Relaxed surfaces of ThYBeSi3Al2 (P63mc)

Miller indices refer to the conventional cell with roughly a = 4.1 Å, c = 21.9 Å. A slab's termination, or an adsorbate's site, needn't be the most stable one. Unless it was free, the lattice is the bulk crystal's, which may come from another functional.

A (0001) slab (4 Al, 2 Be, 6 Si, 2 Th and 2 Y atoms), relaxed in r2SCAN with the first 10 atoms held:
16
Lattice="4.0606 0 0 -2.0303 3.5166 0 0 0 35.6851" pbc="T T F"
Si 2.03 1.172 12.192
Be 0 2.344 12.241
Th 0 0 14.245
Si 0 2.344 16.191
Al 2.03 1.172 16.923
Al 0 2.344 18.762
Si 2.03 1.172 19.452
Y 0 0 21.232
Si 0 2.344 23.143
Be 2.03 1.172 23.193
Al 2.03 1.172 7.885
Si 0 2.344 8.313
Y 0 0 10.258
Th 0 0 25.196
Si 2.03 1.172 27.28
Al 0 2.344 27.715
